Relaxed structures from a DFT study of the midpoint of the slip by 1/6[11-2] on (111) in a random fcc Cu0.5Pd0.5 alloy

They can include metastable forms and reference structures, such as a clean host or a free molecule. Learned potentials proposed many of the starting structures, and made any amorphous part.

The alloy (36 Cu and 36 Pd atoms), relaxed in r2SCAN with the slip held at 50% of its length:
72
Lattice="7.9826 -4.6088 0 0 9.2176 0 -0.6652 0.3841 13.0799" pbc="T T T"
Pd 2.028 -1.151 1.109
Pd 3.355 1.13 1.082
Pd 4.63 3.526 1.102
Cu 4.723 -1.138 1.238
Pd 1.83 3.391 1.236
Cu 5.997 1.08 1.266
Cu 0.585 1.17 1.285
Pd 7.314 3.5 1.335
Pd 0.608 5.757 1.311
Cu 3.303 5.795 1.273
Cu 5.96 5.773 1.284
Cu 7.225 -1.171 1.363
Pd 4.669 -2.632 3.335
Cu 7.351 -2.677 3.363
Cu 6.019 -0.375 3.391
Pd 3.283 -0.347 3.41
Cu 1.966 1.885 3.355
Pd 4.737 1.902 3.369
Cu 7.311 1.953 3.444
Cu 0.61 4.193 3.407
Pd 3.241 4.211 3.391
Cu 0.676 -0.317 3.465
Pd 6.062 4.268 3.493
Pd 1.899 6.557 3.53
Pd 5.995 -1.935 5.539
Pd 7.366 0.472 5.497
Pd 0.685 2.607 5.488
Cu 1.974 0.333 5.596
Pd 3.328 2.621 5.571
Cu 6.046 2.7 5.612
Cu 1.992 5.001 5.609
Pd 4.626 4.998 5.605
Cu 7.373 4.956 5.609
Cu 3.283 7.314 5.62
Cu 0.653 7.392 5.602
Pd 4.639 0.349 5.667
Cu 2.042 -1.103 7.681
Pd 7.32 -1.123 7.738
Cu 0.717 1.109 7.701
Cu 7.362 3.482 7.7
Pd 0.683 5.886 7.724
Pd 6.053 -3.491 7.787
Cu 4.639 -1.151 7.771
Cu 3.292 1.074 7.773
Cu 5.984 1.132 7.754
Pd 2.043 3.405 7.777
Pd 4.748 3.38 7.785
Pd 3.342 5.847 7.835
Pd 0.769 -0.415 9.821
Cu 3.325 -0.446 9.851
Pd 5.889 -0.429 9.939
Cu 1.982 1.907 9.894
Pd 4.52 1.872 9.94
Pd 7.258 1.968 9.912
Cu 3.393 4.255 9.943
Cu 2.027 6.537 9.949
Pd 7.356 -2.713 9.952
Pd 0.742 4.24 9.962
Cu 5.981 4.235 9.954
Cu 4.643 6.509 9.978
Cu 2.052 0.432 11.931
Cu 3.253 2.698 11.98
Cu 4.705 5.033 12.018
Cu 0.641 7.248 12.034
Pd 3.275 -1.831 12.104
Pd -0.551 0.342 12.125
Cu 4.591 0.414 12.15
Cu 0.733 2.62 12.086
Pd 2.099 4.983 12.124
Pd 5.983 -1.953 12.227
Pd 7.296 0.339 12.174
Pd 5.857 2.707 12.158

The alloy (36 Cu and 36 Pd atoms), relaxed in r2SCAN with the slip held at 50% of its length:
72
Lattice="7.9826 -4.6088 0 0 9.2176 0 0 -0.7681 13.1051" pbc="T T T"
Cu 6.678 -3.803 1.131
Pd 4.024 0.749 1.09
Cu 6.639 0.707 1.144
Cu 1.299 0.786 1.13
Pd 2.551 3.01 1.13
Cu 3.956 5.436 1.107
Cu 5.337 -1.573 1.204
Cu 7.919 -1.592 1.185
Pd 2.628 -1.517 1.167
Pd 7.973 3.102 1.238
Pd 5.276 3.193 1.178
Pd 1.262 5.339 1.188
Cu 6.688 -1.546 3.337
Cu 2.605 0.745 3.294
Cu 0.033 0.799 3.274
Cu 1.251 3.077 3.328
Pd 5.327 5.407 3.254
Pd 3.968 -1.489 3.448
Pd 5.433 0.731 3.391
Pd 3.878 3.013 3.433
Cu 0.002 5.45 3.384
Pd 6.736 3.114 3.528
Pd 2.582 5.393 3.495
Cu 1.341 7.752 3.497
Pd 1.352 1.467 5.429
Pd 0.04 3.938 5.434
Pd 6.655 -3.101 5.476
Cu 2.639 -0.81 5.612
Pd 4.002 1.446 5.579
Cu 6.724 1.555 5.625
Pd 5.275 3.846 5.603
Cu 2.645 3.85 5.598
Cu 1.324 6.244 5.576
Cu 3.942 6.155 5.611
Cu 0.065 8.426 5.619
Pd 5.316 -0.816 5.69
Pd 7.981 -2.274 7.676
Cu 1.389 -0.034 7.703
Cu 6.658 -0.008 7.746
Pd 1.339 4.733 7.681
Cu 0.063 6.959 7.704
Cu 2.702 6.963 7.684
Cu 5.296 -2.323 7.755
Cu 3.965 -0.08 7.791
Pd 2.708 2.234 7.762
Pd 5.417 2.229 7.787
Pd 6.711 4.581 7.763
Pd 3.995 4.683 7.83
Cu 3.989 -1.588 9.845
Pd 6.556 -1.582 9.884
Pd 0.041 0.744 9.917
Cu 2.655 0.758 9.943
Pd 7.943 0.828 9.886
Pd 1.396 3.081 9.907
Cu 4.049 3.082 9.947
Cu 2.675 5.384 9.922
Pd 1.449 7.665 9.856
Pd 5.186 0.731 9.957
Cu 6.635 3.088 9.951
Cu 5.311 5.328 9.953
Cu 2.7 -0.712 12.044
Pd 3.966 6.222 12.025
Cu 5.303 -0.782 12.094
Pd 7.965 -0.803 12.115
Cu 1.358 1.507 12.073
Cu 3.947 1.529 12.074
Pd 6.577 1.537 12.122
Pd 2.741 3.828 12.065
Cu 5.332 3.85 12.066
Cu 1.33 6.134 12.077
Pd 0.07 8.432 12.109
Pd 6.629 -3.102 12.163

The alloy (36 Cu and 36 Pd atoms), relaxed in r2SCAN with the slip held at 50% of its length:
72
Lattice="7.9826 -4.6088 0 0 9.2176 0 0.6652 0.3841 13.0872" pbc="T T T"
Cu 5.338 -1.51 1.148
Pd 4.004 0.742 1.057
Cu 6.626 0.731 1.127
Pd 5.253 3.2 1.111
Pd 2.652 7.685 1.149
Cu 7.914 -1.582 1.187
Cu 1.296 0.75 1.161
Pd 2.539 2.992 1.172
Pd 7.963 3.069 1.175
Pd 1.279 5.337 1.223
Cu 4.005 5.447 1.177
Cu 6.672 5.409 1.167
Cu 8.073 -3.07 3.24
Cu 6.692 -0.715 3.214
Cu 2.621 1.473 3.279
Pd 5.363 1.546 3.264
Cu 7.925 1.539 3.298
Cu 1.214 3.779 3.283
Pd 5.4 6.234 3.281
Pd 3.971 -0.731 3.424
Pd 3.884 3.856 3.389
Pd 6.765 3.889 3.377
Cu 1.342 8.486 3.351
Pd 2.557 6.16 3.472
Pd 7.299 -1.948 5.399
Pd 2.024 2.622 5.446
Pd 0.727 5.092 5.437
Cu 0.682 0.353 5.495
Cu 4.578 -1.948 5.616
Pd 5.941 0.308 5.576
Cu 3.293 0.365 5.621
Pd 4.701 2.62 5.603
Cu 7.402 2.698 5.581
Cu 3.345 5.012 5.649
Pd 5.946 4.983 5.59
Cu 2.025 7.434 5.596
Pd 7.389 -3.473 7.717
Cu 5.964 -1.161 7.708
Cu 3.373 -1.106 7.685
Cu 2.042 1.112 7.679
Cu 7.292 1.128 7.682
Pd 0.655 3.492 7.659
Pd 2.001 5.887 7.686
Cu 0.725 8.117 7.663
Cu 4.636 1.064 7.754
Pd 3.376 3.38 7.782
Pd 6.099 3.392 7.779
Pd 4.672 5.833 7.835
Pd 2.105 -0.408 9.831
Cu 4.655 -0.443 9.82
Cu 5.996 -2.727 9.927
Pd 7.226 -0.424 9.865
Pd 0.712 1.901 9.893
Cu 3.312 1.897 9.931
Pd 5.836 1.878 9.917
Pd 2.067 4.237 9.919
Cu 7.309 4.255 9.919
Cu 3.34 6.53 9.918
Pd 0.609 6.586 9.85
Cu 4.718 4.238 9.951
Pd 4.643 -1.854 11.999
Cu 3.353 0.422 12.014
Cu 4.593 2.675 12.044
Cu 6.006 5.022 12.035
Cu 1.997 7.28 12.047
Pd 0.732 0.374 12.086
Cu 5.965 0.372 12.052
Cu 2.023 2.657 12.08
Pd 7.226 2.694 12.062
Pd 0.653 4.971 12.113
Pd 3.419 4.978 12.093
Pd 7.307 -1.949 12.15

The alloy (36 Cu and 36 Pd atoms), relaxed in r2SCAN with the slip held at 50% of its length:
72
Lattice="7.9826 -4.6088 0 0 9.2176 0 -0.6652 0.3841 13.0964" pbc="T T T"
Cu 6.674 -3.823 1.139
Pd 2.65 -1.522 1.103
Cu 5.333 -1.51 1.101
Cu 6.631 0.728 1.148
Pd 4.019 0.763 1.054
Pd 2.538 2.999 1.117
Pd 5.274 3.181 1.118
Cu 3.974 5.418 1.084
Cu 7.909 -1.583 1.166
Cu 1.305 0.762 1.164
Pd 1.263 5.336 1.187
Pd -0.011 7.695 1.204
Pd 5.326 -3.037 3.165
Cu 6.678 -0.764 3.214
Cu 0.041 1.553 3.205
Pd 3.967 -0.731 3.339
Cu 2.64 1.505 3.273
Pd 5.407 1.533 3.339
Cu 1.266 3.777 3.255
Pd 3.882 3.831 3.321
Cu -0.013 6.188 3.314
Cu 1.344 -0.684 3.369
Pd 6.75 3.896 3.419
Pd 2.557 6.162 3.404
Pd 0.072 4.675 5.314
Pd 6.672 -2.343 5.351
Pd 1.337 2.193 5.378
Cu 3.954 -2.269 5.489
Cu 2.663 -0.049 5.51
Pd 3.968 2.256 5.549
Cu 2.631 4.633 5.492
Pd 5.255 4.632 5.513
Cu 1.328 7.015 5.459
Pd 5.337 -0.036 5.593
Cu 6.71 2.321 5.591
Cu 0.054 9.173 5.555
Pd 7.307 -1.111 7.628
Pd 0.649 5.881 7.625
Pd 6.065 -3.462 7.749
Cu 4.595 -1.159 7.738
Cu 2.015 -1.111 7.652
Cu 3.325 1.05 7.736
Cu 0.737 1.112 7.699
Pd 2.072 3.366 7.692
Cu 7.378 3.509 7.707
Pd 3.344 5.816 7.71
Cu 5.959 1.156 7.753
Pd 4.777 3.401 7.811
Pd 0.781 -0.406 9.845
Cu 3.313 -0.426 9.808
Cu 2.021 6.525 9.843
Pd 7.369 -2.705 9.9
Pd 5.887 -0.438 9.863
Cu 1.987 1.913 9.904
Pd 4.508 1.881 9.937
Pd 7.282 1.97 9.86
Pd 0.74 4.232 9.859
Cu 3.378 4.247 9.901
Cu 5.981 4.253 9.949
Cu 4.639 6.474 9.888
Pd 3.302 -1.852 11.958
Cu 2.039 0.448 12.01
Cu 3.273 2.695 12.038
Pd 2.067 4.985 12.033
Cu 4.663 5.006 12.026
Cu 0.665 7.279 12.041
Pd 5.964 -1.967 12.134
Pd 7.297 0.343 12.096
Pd -0.583 0.373 12.099
Cu 4.638 0.373 12.057
Cu 0.692 2.662 12.052
Pd 5.918 2.688 12.083

The alloy (36 Cu and 36 Pd atoms), relaxed in r2SCAN with the slip held at 50% of its length:
72
Lattice="7.9826 -4.6088 0 0 9.2176 0 0 -0.7681 13.0929" pbc="T T T"
Pd 4.013 0.756 0.995
Cu 6.681 -3.818 1.138
Pd 2.638 -1.524 1.086
Cu 5.346 -1.499 1.092
Cu 6.63 0.726 1.123
Pd 2.535 2.988 1.122
Pd 5.259 3.188 1.075
Cu 3.995 5.449 1.102
Cu 7.918 -1.584 1.183
Cu 1.297 0.754 1.156
Pd 7.959 3.065 1.174
Pd 1.269 5.333 1.212
Pd 5.343 -3.021 3.189
Cu 6.696 -0.76 3.228
Cu 0.042 1.552 3.227
Cu 1.329 -0.705 3.344
Pd 3.956 -0.735 3.3
Cu 2.631 1.498 3.253
Pd 5.404 1.528 3.262
Cu 7.97 1.569 3.323
Cu 1.271 3.787 3.284
Pd 3.887 3.85 3.301
Pd 6.738 3.892 3.369
Pd 2.558 6.166 3.433
Pd 6.665 -2.32 5.4
Pd 1.352 2.219 5.381
Pd 0.06 4.695 5.371
Cu 3.954 -2.294 5.5
Cu 2.632 -0.052 5.453
Cu 0.048 -0.037 5.497
Pd 5.318 -0.028 5.509
Pd 3.996 2.244 5.459
Cu 6.707 2.326 5.509
Cu 2.658 4.613 5.529
Pd 5.288 4.605 5.505
Cu 1.304 7.012 5.49
Cu 2.701 -1.464 7.533
Cu 5.306 -1.485 7.608
Cu 1.382 0.692 7.602
Cu 3.937 0.68 7.581
Cu 6.678 0.736 7.588
Pd 0.013 3.096 7.628
Pd 1.36 5.517 7.621
Cu 0.028 7.717 7.613
Pd 6.702 -3.865 7.65
Pd 5.402 2.946 7.742
Pd 2.717 2.998 7.686
Pd 4.015 5.488 7.748
Cu 3.974 -1.555 9.745
Cu 2.661 0.781 9.815
Pd 5.204 0.813 9.763
Pd 1.439 7.632 9.782
Pd 6.531 -1.607 9.855
Pd 0.058 0.728 9.872
Pd 7.935 0.779 9.856
Pd 1.385 3.065 9.935
Cu 4.031 3.137 9.941
Cu 6.671 3.109 9.923
Cu 2.669 5.338 9.913
Cu 5.328 5.299 9.923
Pd 3.983 -2.983 11.949
Cu 2.692 -0.71 11.948
Cu 5.285 -0.748 11.971
Cu 3.934 1.528 11.966
Pd 6.556 1.53 12.035
Cu 5.34 3.863 12.024
Cu 1.326 6.12 12.028
Pd 6.651 -3.118 12.133
Pd 7.955 -0.806 12.118
Cu 1.363 1.488 12.052
Pd 2.745 3.836 12.084
Pd 0.087 8.422 12.077

The alloy (36 Cu and 36 Pd atoms), relaxed in r2SCAN with the slip held at 50% of its length:
72
Lattice="7.9826 -4.6088 0 0 9.2176 0 0.6652 0.3841 13.0935" pbc="T T T"
Pd 3.994 0.763 1.035
Cu 3.979 5.42 1.03
Cu 5.33 -1.504 1.103
Cu 6.633 0.732 1.127
Pd 2.531 3.008 1.091
Pd 7.969 3.06 1.14
Pd 5.275 3.183 1.058
Cu 6.689 5.391 1.13
Pd 2.649 7.691 1.063
Cu 7.914 -1.569 1.181
Cu 1.296 0.76 1.152
Pd 1.282 5.336 1.159
Cu 8.016 -3.049 3.216
Cu 6.68 -0.762 3.225
Cu 2.62 1.511 3.245
Pd 5.334 6.187 3.16
Pd 3.953 -0.732 3.319
Pd 5.411 1.524 3.275
Cu 7.982 1.561 3.287
Cu 1.263 3.802 3.259
Pd 3.891 3.84 3.269
Pd 6.754 3.885 3.338
Cu 1.338 8.516 3.325
Pd 2.566 6.164 3.39
Pd 8.022 0.087 5.349
Pd 6.651 -2.315 5.386
Pd 1.339 2.229 5.364
Pd 3.987 2.237 5.45
Cu 2.636 -0.045 5.479
Cu 6.725 2.322 5.48
Cu 2.656 4.605 5.468
Pd 5.307 4.602 5.455
Cu 8.045 4.576 5.467
Cu 3.95 6.923 5.484
Cu 1.323 7.009 5.452
Pd 5.305 -0.032 5.56
Cu 2.698 7.736 7.546
Cu 5.299 -1.538 7.648
Pd 7.975 -1.49 7.617
Cu 1.38 0.731 7.58
Cu 6.641 0.746 7.637
Cu 8.041 3.105 7.56
Pd 6.722 5.347 7.628
Pd 1.358 5.494 7.558
Cu 3.966 0.708 7.67
Pd 2.702 3.005 7.655
Pd 5.419 2.979 7.657
Pd 4.007 5.45 7.667
Cu 3.958 -0.802 9.683
Pd 7.948 1.558 9.723
Pd 1.415 8.425 9.716
Pd 7.995 -3.098 9.821
Pd 6.541 -0.817 9.835
Cu 2.632 1.51 9.809
Cu 4.076 3.844 9.774
Cu 6.64 3.862 9.782
Cu 5.299 6.08 9.796
Cu 2.71 6.193 9.782
Pd 5.193 1.51 9.906
Pd 1.462 3.862 9.853
Pd 4.647 -1.858 11.913
Cu 3.387 0.423 11.926
Pd 3.363 4.962 11.932
Cu 2.013 2.632 12.038
Cu 4.588 2.703 12.039
Pd 7.207 2.7 11.982
Cu 6.004 5.02 11.972
Cu 1.992 7.269 11.997
Pd 0.779 0.371 12.075
Cu 5.99 0.382 12.087
Pd 0.621 4.991 12.087
Pd 7.326 -1.953 12.163

The alloy (36 Cu and 36 Pd atoms), relaxed in r2SCAN with the slip held at 50% of its length:
72
Lattice="7.9801 -4.6073 0 0 9.2146 0 -0.665 0.3839 13.0869" pbc="T T T"
Pd 7.328 3.451 1.143
Cu 1.999 -1.133 1.234
Cu 0.66 1.106 1.168
Pd 5.932 1.14 1.19
Cu 2.026 3.368 1.24
Cu 4.599 3.457 1.209
Pd 0.771 5.719 1.247
Pd 7.403 -1.22 1.305
Pd 4.567 -1.125 1.283
Cu 3.211 1.115 1.261
Pd 5.911 5.7 1.293
Cu 3.32 5.798 1.259
Pd 1.901 1.926 3.336
Pd 3.345 4.328 3.315
Cu 4.679 -2.667 3.399
Cu 3.294 -0.363 3.387
Pd 4.634 1.93 3.37
Cu 7.326 1.897 3.378
Cu 6.015 4.19 3.389
Cu 2.022 6.562 3.378
Pd 0.652 8.755 3.371
Cu 7.272 -2.719 3.461
Pd 5.954 -0.416 3.544
Pd 0.66 4.289 3.558
Pd 3.345 -1.894 5.458
Pd 4.718 5.036 5.525
Cu 0.69 7.22 5.544
Pd 7.35 -4.183 5.628
Cu 6.048 -1.905 5.612
Pd 2.009 0.413 5.564
Cu 4.676 0.418 5.608
Pd 6.104 2.602 5.561
Cu 0.611 2.72 5.627
Pd 3.278 2.749 5.571
Cu 1.961 5.038 5.615
Cu 7.331 0.347 5.681
Cu 6.046 -3.42 7.744
Pd 4.731 -1.124 7.694
Cu 7.297 -1.12 7.732
Cu 6.034 1.17 7.748
Cu 7.343 3.433 7.743
Cu 0.588 5.768 7.722
Pd 3.298 5.75 7.716
Pd 1.903 8.072 7.739
Cu 0.652 1.152 7.759
Pd 3.324 1.164 7.837
Pd 4.734 3.448 7.755
Pd 1.844 3.461 7.801
Cu 7.33 1.937 9.837
Pd 4.688 -2.675 9.915
Pd 7.46 -2.633 9.877
Cu 0.726 -0.33 9.906
Pd 6.022 -0.262 9.921
Cu 4.637 1.903 9.913
Pd 6.114 4.222 9.891
Pd 1.911 6.524 9.9
Cu 3.304 -0.36 9.951
Cu 2.02 1.873 9.986
Pd 3.316 4.154 9.988
Cu 0.652 4.261 9.975
Cu 7.35 -4.167 12.048
Cu 4.618 0.338 12.043
Pd 5.955 2.599 11.973
Pd 3.311 -1.907 12.105
Pd 6.042 -1.938 12.115
Cu 1.96 0.384 12.108
Cu 7.306 0.365 12.093
Cu 0.666 2.661 12.134
Cu 4.688 4.934 12.11
Pd 0.607 7.4 12.063
Pd 3.274 2.57 12.177
Pd 1.93 4.962 12.2

The alloy (36 Cu and 36 Pd atoms), relaxed in r2SCAN with the slip held at 50% of its length:
72
Lattice="7.9801 -4.6073 0 0 9.2146 0 0 -0.7679 13.0924" pbc="T T T"
Cu 1.323 0.751 1.028
Cu 3.953 0.733 1.098
Pd 6.637 0.762 1.128
Cu 5.292 3.03 1.088
Pd 7.965 3.129 1.141
Cu 2.642 -1.455 1.17
Pd 5.224 -1.539 1.24
Cu 2.645 2.946 1.152
Pd 0.068 3.021 1.152
Cu 3.982 5.27 1.242
Pd 6.58 5.329 1.201
Pd 1.414 5.399 1.308
Pd 2.578 0.771 3.241
Cu 6.645 3.097 3.346
Pd 4.027 3.198 3.26
Cu 7.969 -3.868 3.386
Cu 3.942 -1.538 3.401
Cu 7.953 0.737 3.437
Pd 5.287 0.755 3.362
Cu 5.324 5.427 3.397
Pd 1.314 7.549 3.394
Pd 6.641 -1.591 3.526
Pd 1.343 3.17 3.484
Cu 2.711 5.394 3.472
Pd 2.669 -0.727 5.545
Pd 3.935 1.598 5.531
Pd 5.372 3.883 5.508
Pd 4.025 6.181 5.49
Cu 6.719 -3.066 5.598
Cu 5.358 -0.742 5.593
Pd 6.753 1.458 5.558
Cu 1.279 1.573 5.553
Cu 2.622 3.873 5.597
Cu 1.353 6.064 5.58
Pd 0.029 8.493 5.603
Cu 0.026 3.797 5.662
Pd 5.409 -2.273 7.699
Cu 7.965 -2.277 7.709
Cu 1.309 0.001 7.733
Cu 6.708 0.02 7.739
Pd 5.394 2.296 7.735
Cu 1.254 4.614 7.723
Pd 3.955 4.599 7.7
Cu 6.701 4.636 7.726
Cu 0.024 6.895 7.736
Pd 2.569 6.933 7.743
Pd 4.001 0.011 7.816
Pd 2.505 2.299 7.757
Cu 0.018 5.402 9.845
Pd 6.697 -1.404 9.92
Cu 2.678 0.713 9.933
Pd 0.129 0.813 9.853
Cu 5.32 0.754 9.909
Pd 3.981 2.999 9.943
Cu 1.322 3.105 9.937
Pd 6.762 3.07 9.884
Pd 2.59 5.375 9.894
Pd 5.341 5.392 9.906
Cu 1.378 7.722 9.907
Cu 3.985 -1.504 9.956
Pd 6.613 1.498 12.008
Cu 0.019 8.482 12.049
Pd 6.692 -3.067 12.084
Cu 2.618 -0.78 12.055
Cu 5.292 -0.797 12.07
Pd 3.929 1.414 12.109
Cu 1.334 1.495 12.053
Cu 0.031 3.837 12.083
Cu 5.314 3.813 12.101
Pd 1.295 6.191 12.055
Pd 3.966 6.166 12.131
Pd 2.625 3.771 12.158

The alloy (36 Cu and 36 Pd atoms), relaxed in r2SCAN with the slip held at 50% of its length:
72
Lattice="7.9801 -4.6073 0 0 9.2146 0 0.665 0.3839 13.0788" pbc="T T T"
Cu 1.343 0.717 1.106
Pd 6.609 0.729 1.128
Cu 5.263 3.04 1.117
Cu 3.985 5.365 1.1
Pd 5.225 -1.532 1.174
Cu 3.917 0.748 1.151
Pd 0.093 2.997 1.214
Cu 2.68 3.044 1.155
Pd 7.965 3.071 1.156
Pd 6.594 5.309 1.155
Pd 1.418 5.388 1.241
Cu 2.633 7.713 1.151
Cu 3.932 -0.732 3.223
Pd 2.563 1.562 3.247
Pd 4.037 3.959 3.238
Cu 5.319 6.156 3.211
Pd 5.328 1.544 3.334
Cu 7.978 1.487 3.315
Cu 6.657 3.8 3.265
Cu 7.901 -3.13 3.37
Cu 2.756 6.219 3.352
Pd 1.322 8.368 3.37
Pd 6.603 -0.829 3.454
Pd 1.34 3.914 3.511
Pd 4.644 -1.918 5.369
Pd 6.039 5.042 5.396
Pd 3.367 0.399 5.496
Pd 7.424 2.63 5.486
Cu 3.199 4.985 5.522
Cu 7.433 -1.889 5.593
Cu 6.04 0.425 5.606
Pd 0.723 0.452 5.642
Cu 1.981 2.706 5.648
Pd 4.603 2.755 5.566
Cu 2.024 7.217 5.592
Cu 0.645 4.972 5.681
Pd 6.052 -1.133 7.641
Pd 4.613 5.74 7.616
Cu 7.359 -3.425 7.71
Pd 3.248 -1.13 7.712
Cu 7.359 1.182 7.725
Cu 0.641 3.482 7.723
Pd 6.084 3.461 7.699
Cu 1.91 5.761 7.708
Cu 0.696 8.035 7.725
Cu 1.998 1.144 7.756
Pd 4.664 1.172 7.811
Pd 3.171 3.464 7.782
Cu 0.674 6.546 9.834
Pd 3.253 6.517 9.842
Pd 6.009 -2.672 9.86
Cu 2.056 -0.342 9.89
Cu 4.645 -0.344 9.922
Pd 7.34 -0.257 9.89
Cu 3.344 1.874 9.946
Cu 5.986 1.918 9.896
Pd 0.799 1.96 9.859
Pd 4.666 4.155 9.909
Pd 7.441 4.218 9.874
Cu 1.968 4.255 9.933
Cu 5.945 0.367 12.041
Pd 7.273 2.65 12.01
Pd 1.959 7.34 12.018
Pd 4.628 -1.884 12.055
Pd 7.37 -1.907 12.066
Cu 0.697 0.409 12.06
Cu 3.28 0.375 12.063
Cu 2 2.633 12.088
Pd 4.595 2.569 12.111
Pd 3.29 4.921 12.088
Cu 0.684 4.981 12.073
Cu 5.986 4.964 12.062

The alloy (36 Cu and 36 Pd atoms), relaxed in r2SCAN with the slip held at 50% of its length:
72
Lattice="7.9801 -4.6073 0 0 9.2146 0 -0.665 0.3839 13.088" pbc="T T T"
Cu 2.642 -1.482 1.12
Cu 1.348 0.722 1.056
Cu 3.942 0.743 1.107
Pd 6.619 0.72 1.137
Cu 5.27 3.04 1.095
Cu 2.678 3.054 1.092
Cu 3.983 5.373 1.069
Pd 5.227 -1.551 1.197
Pd 0.083 2.987 1.169
Pd 6.588 5.3 1.188
Pd 1.398 5.399 1.173
Pd -0.032 7.678 1.154
Cu 3.956 -0.722 3.249
Pd 2.588 1.546 3.171
Pd 4.014 3.945 3.175
Cu 2.701 6.189 3.238
Cu 5.348 -3.079 3.29
Pd 5.322 1.559 3.306
Pd 1.317 8.382 3.299
Cu -0.048 1.492 3.355
Cu 6.66 3.818 3.356
Pd 1.312 3.897 3.399
Cu -0.008 6.124 3.364
Pd 6.611 -0.832 3.463
Pd 4.027 -2.253 5.307
Pd 2.698 0.031 5.44
Cu 1.268 2.298 5.435
Cu 2.643 4.654 5.401
Cu 1.375 6.81 5.437
Cu 5.362 0.052 5.506
Pd 3.906 2.376 5.459
Pd 5.345 4.672 5.457
Cu 6.686 -2.271 5.589
Pd 0.022 0.035 5.565
Pd 6.755 2.224 5.591
Cu 0.053 4.542 5.578
Pd 4.73 -1.138 7.646
Pd 1.851 3.485 7.611
Pd 3.321 5.745 7.589
Cu 6.081 -3.458 7.708
Cu 7.286 -1.116 7.729
Cu 0.646 1.191 7.727
Pd 4.786 3.412 7.722
Cu 0.554 5.795 7.665
Pd 1.881 8.079 7.66
Cu 6.017 1.135 7.772
Pd 3.308 1.167 7.815
Cu 7.334 3.458 7.798
Cu 7.329 1.928 9.844
Pd 1.93 6.534 9.806
Pd 4.681 -2.684 9.854
Pd 7.445 -2.647 9.864
Cu 0.734 -0.322 9.873
Cu 3.317 -0.345 9.908
Pd 6.008 -0.274 9.918
Cu 2.006 1.901 9.905
Cu 4.656 1.904 9.908
Pd 3.317 4.146 9.852
Pd 6.101 4.217 9.916
Cu 0.657 4.256 9.854
Pd 3.3 -1.877 12.047
Cu 1.956 0.388 12.032
Pd 5.947 2.628 12.023
Pd 1.959 4.932 12.04
Pd 0.632 7.36 11.999
Cu 7.345 -4.195 12.072
Pd 6.025 -1.933 12.076
Cu 4.618 0.358 12.059
Cu 7.339 0.362 12.054
Cu 0.672 2.645 12.057
Pd 3.269 2.578 12.08
Cu 4.645 4.956 12.06

The alloy (36 Cu and 36 Pd atoms), relaxed in r2SCAN with the slip held at 50% of its length:
72
Lattice="7.9801 -4.6073 0 0 9.2146 0 0 -0.7679 13.0903" pbc="T T T"
Cu 3.988 5.378 1.044
Cu 2.649 -1.495 1.109
Cu 1.344 0.723 1.053
Cu 3.929 0.74 1.102
Pd 6.62 0.725 1.112
Cu 2.67 3.041 1.08
Cu 5.267 3.048 1.066
Pd 7.957 3.074 1.128
Pd 5.225 -1.545 1.172
Pd 0.079 2.99 1.157
Pd 6.586 5.307 1.157
Pd 1.41 5.389 1.172
Pd 4 3.945 3.147
Pd 2.581 1.544 3.187
Cu 5.333 -3.062 3.264
Cu 7.934 -3.108 3.33
Pd 1.335 -0.838 3.282
Cu 3.958 -0.731 3.256
Pd 5.309 1.554 3.263
Cu 6.672 3.809 3.29
Cu 0.014 6.12 3.317
Cu 2.703 6.185 3.251
Pd 6.605 -0.815 3.44
Pd 1.309 3.891 3.413
Pd 4.017 -2.255 5.331
Pd 3.942 2.372 5.431
Cu 2.618 4.67 5.435
Pd 5.379 4.651 5.366
Cu 1.368 6.858 5.449
Cu 6.701 -2.294 5.513
Pd 0.034 0.037 5.51
Pd 2.684 0.033 5.474
Cu 5.344 0.03 5.525
Pd 6.779 2.197 5.479
Cu 1.268 2.327 5.475
Cu 0.006 4.543 5.571
Cu 1.223 5.405 7.548
Pd 3.967 5.366 7.517
Cu 6.717 -3.823 7.608
Cu 7.958 -1.562 7.644
Pd 5.376 -1.535 7.625
Cu 1.341 0.778 7.622
Pd 2.489 3.124 7.615
Pd 5.415 3.1 7.606
Cu 0.039 7.675 7.645
Pd 2.578 -1.547 7.71
Cu 6.691 0.747 7.71
Pd 4.002 0.814 7.742
Pd 2.585 5.428 9.75
Pd 0.113 0.794 9.819
Pd 3.981 2.981 9.844
Cu 0.039 5.386 9.826
Pd 5.349 5.41 9.801
Cu 3.998 -1.445 9.899
Pd 6.706 -1.399 9.911
Cu 2.659 0.702 9.905
Cu 5.332 0.744 9.899
Pd 6.755 3.025 9.868
Cu 1.325 3.076 9.907
Cu 1.359 7.734 9.925
Pd 6.692 -3.076 12.046
Cu 2.613 -0.772 12.045
Cu 5.283 -0.789 12.049
Cu 1.329 1.483 12.043
Pd 6.612 1.484 12.007
Pd 2.637 3.786 12.028
Cu 5.318 3.816 12.022
Pd 1.3 6.189 11.998
Pd 3.968 6.191 12.013
Cu 0.015 8.471 12.048
Pd 3.928 1.419 12.07
Cu 0.033 3.82 12.064
